Relaxed structures: I4/mcm Pt3Ge(101) on Fd-3m ScNi2(111)

3 cells of Pt3Ge(101) on 4 of ScNi2(111), with [10-1] along [10-1]; the film is strained by +1.2% and −0.3% in the plane and +0.3% along its normal. The learned potential PET-MAD placed the film on the substrate, for up to three pairs of terminations. DFT then relaxed up to 6 Å on each side of the interface, with the rest of the substrate held and the rest of the film rigid, and the same atoms of each slab alone.

The interface (18 Ge, 48 Ni, 54 Pt and 24 Sc atoms), relaxed in r2SCAN+rVV10:
144
Lattice="9.67 0 0 -4.835 8.3745 0 0 0 38.4" pbc="T T F"
Ni 2.416 0.017 7.394
Ni 7.251 0.017 7.394
Ni 1.224 2.081 7.394
Ni 3.608 2.082 7.394
Ni 6.059 2.081 7.394
Ni 8.443 2.082 7.394
Ni -0.002 4.204 7.394
Ni 4.833 4.204 7.394
Ni -1.194 6.269 7.394
Ni 1.191 6.269 7.394
Ni 3.641 6.269 7.394
Ni 6.026 6.269 7.394
Sc 2.416 4.185 8.518
Sc 7.251 4.185 8.518
Sc -0.001 8.372 8.518
Sc 4.834 8.372 8.518
Ni -0.001 2.79 9.269
Ni 4.834 2.79 9.269
Ni -2.418 6.978 9.269
Ni 2.417 6.978 9.269
Sc 2.417 1.394 9.692
Sc 7.252 1.394 9.692
Sc 0 5.581 9.692
Sc 4.835 5.581 9.692
Ni 0.002 1.39 11.197
Ni 4.837 1.39 11.197
Ni -1.212 3.491 11.198
Ni 1.214 3.492 11.195
Ni 3.624 3.491 11.198
Ni 6.049 3.492 11.195
Ni -2.416 5.577 11.197
Ni 2.419 5.577 11.197
Ni -3.629 7.679 11.198
Ni -1.203 7.679 11.195
Ni 1.206 7.679 11.198
Ni 3.632 7.679 11.195
Sc -0.005 5.579 12.647
Sc 4.824 5.578 12.646
Sc 2.403 1.4 12.657
Sc 7.252 1.392 12.652
Ni 4.832 0.011 13.169
Ni 2.412 4.193 13.159
Ni 7.228 4.171 13.156
Ni -4.826 8.364 13.158
Sc 4.825 2.785 13.58
Sc -2.426 6.979 13.592
Sc 2.402 6.978 13.593
Sc -0.015 2.793 13.666
Ni 1.2 0.7 15.129
Ni 3.61 0.707 15.141
Ni 8.422 0.676 15.086
Ni 2.386 2.778 15.108
Ni 7.251 2.76 15.128
Ni -1.218 4.896 15.073
Ni 1.158 4.877 15.11
Ni 3.616 4.877 15.146
Ni 6.005 4.898 15.12
Ni 4.81 6.926 15.109
Ni -0.02 6.985 15.125
Ni 6.03 0.692 15.173
Sc 4.804 2.763 16.447
Sc 2.33 6.92 16.486
Sc -2.351 7.035 16.494
Sc -0.053 2.689 16.674
Ni -0.045 5.619 17.101
Ni 7.286 1.346 17.171
Ni 2.414 1.42 17.163
Sc 7.235 4.212 17.32
Ni 4.805 5.555 17.287
Sc 4.789 8.245 17.328
Sc 2.304 4.112 17.416
Sc 4.865 0.015 17.799
Pt 4.221 2.348 18.981
Pt -1.74 6.39 19.008
Pt 2.44 7.808 18.99
Pt -0.497 4.037 19.082
Ge 2.338 0.325 19.237
Pt -0.672 1.393 19.321
Ge 6.616 1.98 19.4
Pt 3.276 5.14 19.45
Ge 0.83 6.038 19.366
Pt 5.923 4.419 19.503
Pt 1.689 2.662 19.599
Pt 5.279 7.099 19.593
Pt 3.017 1.13 21.495
Pt -1.842 4.001 21.527
Pt 3.005 6.897 21.605
Pt 7.125 1.301 21.723
Pt 0.255 0.364 21.805
Ge 0.276 2.859 21.751
Pt 5.043 3.082 21.803
Pt 0.339 5.899 21.77
Pt -2.412 6.803 21.839
Pt 2.43 4.086 21.904
Ge 5.085 5.586 21.879
Ge 0.253 8.348 21.918
Pt 1.478 1.874 23.809
Pt 6.34 4.623 23.841
Ge 8.478 0.277 23.873
Ge 3.612 3.022 23.934
Ge -1.22 5.831 23.901
Pt 1.53 7.44 23.887
Pt 3.587 0.021 24.003
Pt -1.23 2.789 23.97
Pt 3.6 5.58 24.006
Pt 5.777 1.822 24.248
Pt 0.942 4.614 24.248
Pt -3.893 7.405 24.248
Pt -0.2 1.163 26.01
Pt 4.635 3.955 26.01
Pt -0.2 6.746 26.01
Pt 6.796 0.203 26.333
Ge 6.785 2.749 26.346
Pt 1.961 2.995 26.333
Ge 1.95 5.54 26.346
Pt -2.874 5.786 26.333
Ge -2.885 8.332 26.346
Pt 4.081 1.141 26.474
Pt -0.754 3.933 26.474
Pt 4.081 6.724 26.474
Pt 8.088 1.787 28.32
Pt 3.253 4.579 28.32
Pt -1.582 7.37 28.32
Pt 5.384 2.766 28.425
Pt 0.549 5.557 28.425
Pt -4.286 8.349 28.425
Ge 5.324 0.283 28.607
Ge 0.489 3.074 28.607
Ge 5.324 5.866 28.607
Pt 2.644 1.899 28.8
Pt -2.191 4.69 28.8
Pt 2.644 7.482 28.8
Pt 6.48 1.229 30.625
Pt 1.645 4.021 30.625
Pt -3.19 6.812 30.625
Pt 3.809 0.264 30.719
Pt -1.026 3.056 30.719
Pt 3.809 5.847 30.719
Pt 0.951 1.118 30.873
Pt 5.786 3.91 30.873
Pt 0.951 6.701 30.873
Ge 3.7 2.71 31.03
Ge -1.135 5.502 31.03
Ge 3.7 8.293 31.03

The strained slab of I4/mcm Pt3Ge(101) alone (18 Ge and 54 Pt atoms), relaxed in r2SCAN+rVV10:
72
Lattice="9.67 0 0 -4.835 8.3745 0 0 0 25.6" pbc="T T F"
Ge 1.776 0.237 6.978
Ge 6.611 3.028 6.977
Ge 1.776 5.82 6.978
Pt 4.531 1.804 7.055
Pt -0.304 4.596 7.055
Pt 4.531 7.387 7.055
Pt 1.704 2.685 7.221
Pt -3.131 5.476 7.221
Pt 1.704 8.268 7.221
Pt -0.981 1.748 7.296
Pt 3.854 4.54 7.295
Pt -0.981 7.332 7.296
Pt 2.89 1.109 9.188
Pt -1.945 3.9 9.188
Pt 2.89 6.692 9.188
Ge 0.206 2.712 9.308
Ge 5.041 5.503 9.307
Ge 0.206 8.295 9.308
Pt 0.163 0.195 9.485
Pt 4.998 2.986 9.485
Pt 0.163 5.778 9.485
Pt 7.157 1.185 9.626
Pt 2.322 3.976 9.625
Pt -2.513 6.768 9.625
Pt 1.361 1.816 11.452
Pt 6.196 4.608 11.452
Pt 1.361 7.399 11.452
Ge 8.36 0.173 11.616
Ge 3.525 2.965 11.616
Ge -1.31 5.756 11.616
Pt -1.309 2.784 11.656
Pt 3.526 5.575 11.656
Pt -1.309 8.367 11.656
Pt 5.712 1.788 11.909
Pt 0.877 4.579 11.909
Pt -3.958 7.371 11.909
Pt -0.266 1.129 13.672
Pt 4.57 3.921 13.672
Pt -0.265 6.712 13.672
Pt 6.731 0.169 13.994
Ge 6.719 2.715 14.008
Pt 1.896 2.96 13.994
Ge 1.884 5.506 14.008
Pt -2.939 5.752 13.994
Ge -2.951 8.297 14.008
Pt 4.016 1.107 14.135
Pt -0.819 3.898 14.135
Pt 4.016 6.69 14.135
Pt 8.022 1.753 15.981
Pt 3.187 4.545 15.981
Pt -1.648 7.336 15.981
Pt 5.318 2.732 16.086
Pt 0.483 5.523 16.086
Pt -4.352 8.315 16.086
Ge 5.258 0.249 16.269
Ge 0.423 3.04 16.269
Ge 5.258 5.832 16.269
Pt 2.578 1.865 16.462
Pt -2.257 4.656 16.462
Pt 2.578 7.448 16.462
Pt 6.414 1.195 18.286
Pt 1.579 3.986 18.286
Pt -3.256 6.778 18.286
Pt 3.744 0.23 18.38
Pt -1.092 3.021 18.38
Pt 3.744 5.813 18.38
Pt 0.886 1.084 18.535
Pt 5.721 3.875 18.535
Pt 0.886 6.667 18.535
Ge 3.634 2.676 18.691
Ge -1.201 5.468 18.691
Ge 3.634 8.259 18.691

The interface (18 Ge, 48 Ni, 54 Pt and 24 Sc atoms), relaxed in r2SCAN+rVV10:
144
Lattice="9.67 0 0 -4.835 8.3745 0 0 0 38.4" pbc="T T F"
Ni 0.004 2.793 7.014
Ni 4.839 2.793 7.014
Ni -2.414 6.981 7.014
Ni 2.421 6.981 7.014
Sc 2.422 1.39 7.389
Sc 7.257 1.39 7.389
Sc 0.005 5.577 7.389
Sc 4.84 5.577 7.389
Ni -0.002 1.394 8.895
Ni 4.833 1.394 8.895
Ni -1.208 3.492 8.893
Ni 1.211 3.484 8.895
Ni 3.627 3.492 8.893
Ni 6.046 3.484 8.895
Ni -2.419 5.582 8.895
Ni 2.416 5.582 8.895
Ni -3.625 7.679 8.893
Ni -1.207 7.671 8.895
Ni 1.21 7.679 8.893
Ni 3.628 7.671 8.895
Sc 2.418 1.391 10.342
Sc 7.253 1.391 10.342
Sc 0.001 5.579 10.342
Sc 4.836 5.579 10.342
Ni -2.417 4.186 10.837
Ni 2.418 4.186 10.837
Ni -4.835 8.373 10.837
Ni 0 8.373 10.837
Sc 0 2.788 11.298
Sc 4.835 2.788 11.298
Sc -2.417 6.975 11.298
Sc 2.418 6.975 11.298
Ni 1.204 0.694 12.806
Ni 3.623 0.698 12.788
Ni 6.033 0.695 12.79
Ni 8.46 0.693 12.785
Ni 2.412 2.791 12.807
Ni 7.248 2.789 12.788
Ni -1.213 4.889 12.795
Ni 1.203 4.891 12.796
Ni 3.621 4.883 12.796
Ni 6.041 4.885 12.783
Ni -0.009 6.991 12.79
Ni 4.835 6.984 12.803
Sc 0.003 2.786 14.244
Sc 2.417 6.978 14.249
Sc 4.811 2.778 14.263
Sc -2.434 7.004 14.273
Ni 7.251 1.381 14.73
Ni 2.433 1.373 14.777
Ni -0.025 5.628 14.756
Ni 4.848 5.572 14.751
Sc 7.244 4.19 15.215
Sc 9.658 0.005 15.343
Sc 2.399 4.198 15.278
Sc -0.013 8.366 15.335
Ni 1.194 2.124 16.638
Ni 5.979 2.07 16.623
Ni -0.041 4.228 16.634
Ni 8.431 2.09 16.657
Ni 4.829 4.159 16.692
Ni -3.602 6.294 16.7
Ni 1.196 6.298 16.727
Ni 3.602 6.278 16.654
Ni 2.402 8.326 16.651
Ni 2.372 0.022 16.787
Ni 3.591 2.101 16.764
Ni -1.23 6.341 16.752
Sc -2.396 4.153 18.228
Sc 4.696 0.096 18.433
Sc 2.452 4.193 18.361
Sc -0.04 0.088 18.555
Ge 0.025 2.885 18.619
Pt 7.193 1.333 18.692
Ge 4.851 5.628 18.669
Pt 4.857 2.867 18.929
Pt -0.005 5.529 18.889
Pt 2.196 1.524 18.973
Pt -2.551 6.934 19.031
Pt 2.567 6.868 18.968
Pt 6.318 4.63 20.572
Pt -1.345 2.626 20.724
Ge 0.68 7.123 20.691
Pt 1.079 3.757 20.765
Pt 3.627 4.55 20.779
Pt 4.857 7.031 20.826
Pt 3.513 0.272 20.981
Pt 6.077 1.11 21.06
Pt 0.917 1.102 21.445
Ge 2.939 2.5 22.048
Pt 2.584 6.558 22.134
Ge 8.298 0.515 22.214
Pt -2.594 6.702 22.237
Pt 0.02 5.637 22.41
Ge -1.936 4.161 22.52
Pt 5.349 3.137 22.623
Pt 4.062 0.954 23.851
Pt 1.559 2.058 24.174
Ge 1.696 5.151 24.163
Pt 4.331 6.77 24.235
Ge -3.261 7.991 24.204
Pt -0.461 3.823 24.399
Pt 6.368 4.93 24.442
Pt 1.512 7.711 24.409
Pt 8.555 1.092 24.63
Ge 6.206 1.945 24.604
Pt 3.72 3.884 24.63
Pt -1.115 6.675 24.63
Pt 2.577 0.434 26.392
Pt 7.412 3.225 26.392
Pt 2.577 6.017 26.392
Ge -0.108 2.019 26.729
Pt 4.738 2.265 26.715
Ge 4.727 4.811 26.729
Pt -0.097 5.056 26.715
Ge -0.108 7.602 26.729
Pt 4.738 7.848 26.715
Pt 6.859 0.411 26.856
Pt 2.023 3.203 26.856
Pt -2.812 5.994 26.856
Pt 1.195 1.058 28.702
Pt 6.03 3.849 28.702
Pt 1.195 6.641 28.702
Pt 8.161 2.036 28.807
Pt 3.326 4.828 28.807
Pt -1.509 7.619 28.807
Ge 3.266 2.345 28.99
Ge -1.569 5.136 28.99
Ge 3.266 7.928 28.99
Pt 5.421 1.169 29.183
Pt 0.586 3.961 29.183
Pt 5.421 6.752 29.183
Pt 9.257 0.499 31.007
Pt 4.422 3.291 31.007
Pt -0.413 6.082 31.007
Pt 1.751 2.326 31.101
Pt 6.586 5.117 31.101
Pt 1.751 7.909 31.101
Pt 3.728 0.388 31.255
Pt -1.107 3.18 31.255
Pt 3.728 5.971 31.255
Ge 6.477 1.98 31.412
Ge 1.642 4.772 31.412
Ge -3.193 7.564 31.412

The interface (18 Ge, 48 Ni, 54 Pt and 24 Sc atoms), relaxed in r2SCAN+rVV10:
144
Lattice="9.67 0 0 -4.835 8.3745 0 0 0 38.4" pbc="T T F"
Sc 2.419 4.183 7.273
Sc 7.254 4.183 7.273
Sc 0.002 8.37 7.273
Sc 4.837 8.37 7.273
Ni 0.003 2.789 7.763
Ni 4.838 2.789 7.763
Ni -2.415 6.976 7.763
Ni 2.42 6.976 7.763
Sc 2.422 1.393 8.339
Sc 7.257 1.393 8.339
Sc 0.004 5.581 8.339
Sc 4.839 5.581 8.339
Ni 0.001 1.389 9.71
Ni 4.835 1.389 9.71
Ni -1.213 3.49 9.71
Ni 1.21 3.489 9.709
Ni 3.622 3.49 9.71
Ni 6.045 3.489 9.709
Ni -2.417 5.576 9.71
Ni 2.418 5.576 9.71
Ni -3.631 7.678 9.71
Ni -1.207 7.676 9.709
Ni 1.204 7.678 9.71
Ni 3.628 7.676 9.709
Sc 2.417 1.396 11.253
Sc 7.252 1.396 11.253
Sc 0 5.583 11.253
Sc 4.835 5.583 11.253
Ni -0.001 0.001 11.689
Ni 4.834 0.001 11.689
Ni -2.418 4.188 11.689
Ni 2.417 4.188 11.689
Sc 0 2.792 12.19
Sc 4.835 2.792 12.19
Sc -2.418 6.979 12.19
Sc 2.418 6.979 12.19
Ni 3.62 4.888 13.64
Ni 6.054 4.881 13.634
Ni 4.837 6.99 13.641
Ni 1.203 0.703 13.659
Ni 3.627 0.706 13.663
Ni 6.036 0.7 13.665
Ni 8.464 0.701 13.668
Ni 2.415 2.803 13.653
Ni 7.259 2.797 13.669
Ni -1.209 4.88 13.665
Ni 1.213 4.89 13.665
Ni -0.004 6.986 13.666
Sc 4.834 2.82 15.136
Sc -2.423 6.97 15.131
Sc 2.429 6.983 15.141
Sc 0.014 2.801 15.187
Ni 4.857 5.579 15.544
Ni 2.405 1.413 15.601
Ni 7.236 1.399 15.625
Ni 0.006 5.585 15.624
Sc 4.825 0.018 16.322
Sc -0.004 0.022 16.376
Sc -2.4 4.181 16.376
Sc 2.409 4.207 16.404
Ni 3.611 6.295 17.415
Ni 3.641 2.171 17.471
Ni 4.865 4.211 17.502
Ni -3.635 6.295 17.487
Ni -1.243 6.284 17.524
Ni -2.454 8.342 17.484
Ni 7.221 0.002 17.563
Ni -1.218 2.111 17.564
Ni 1.231 2.067 17.626
Ni 6.011 2.126 17.566
Ni 0.053 4.222 17.629
Ni 1.197 6.333 17.568
Pt -0.018 0.195 19.133
Pt -2.175 4.159 19.133
Pt 2.288 3.939 19.216
Ge 0.304 8.305 19.3
Ge 4.859 5.578 19.538
Pt 2.948 1.138 19.609
Ge -0.04 2.785 19.637
Pt 7.171 1.386 19.729
Pt 2.69 6.738 19.661
Pt -2.596 6.918 19.683
Pt 4.886 3.046 19.753
Pt 0.003 5.844 19.772
Pt 1.448 2.354 21.585
Pt 6.254 5.087 21.591
Pt 1.33 8.042 21.643
Ge -3.364 8.29 21.744
Ge 6.365 2.658 21.879
Pt -0.743 4.161 21.855
Pt 3.505 4.32 21.904
Ge 1.405 5.559 21.887
Pt 4.184 7.041 21.903
Pt 4.104 1.516 22.025
Pt 8.53 1.401 22.078
Pt -1.229 6.994 22.096
Pt 1.29 3.986 23.916
Pt -3.548 6.813 23.893
Pt 6.128 1.221 23.958
Pt 0.798 1.234 24.102
Ge 3.387 2.771 24.072
Pt 5.605 4.034 24.076
Ge -1.498 5.497 24.109
Pt 0.796 6.804 24.078
Ge 3.369 8.285 24.084
Pt 3.437 0.233 24.357
Pt -1.398 3.025 24.357
Pt 3.437 5.816 24.357
Pt 4.713 2.289 26.119
Pt -0.122 5.081 26.119
Pt 4.713 7.872 26.119
Pt 7.379 1.333 26.442
Pt 2.544 4.125 26.442
Pt -2.291 6.916 26.442
Ge -0.092 2.616 26.456
Ge 4.743 5.407 26.456
Ge -0.092 8.199 26.456
Pt 1.999 1.362 26.583
Pt 6.834 4.154 26.583
Pt 1.999 6.945 26.583
Pt -0.273 1.007 28.429
Pt 4.562 3.798 28.429
Pt -0.273 6.59 28.429
Pt 4.058 1.046 28.534
Pt -0.777 3.838 28.534
Pt 4.058 6.629 28.534
Ge 6.712 2.648 28.717
Ge 1.877 5.44 28.717
Ge -2.958 8.231 28.717
Pt 6.772 0.194 28.91
Pt 1.937 2.986 28.91
Pt -2.898 5.777 28.91
Pt 8.11 2.12 30.734
Pt 3.275 4.912 30.734
Pt -1.56 7.703 30.734
Pt 1.104 1.159 30.828
Pt 5.939 3.951 30.828
Pt 1.104 6.742 30.828
Pt 5.249 1.27 30.982
Pt 0.414 4.061 30.982
Pt 5.249 6.853 30.982
Ge 3.167 2.477 31.139
Ge -1.668 5.268 31.139
Ge 3.167 8.06 31.139
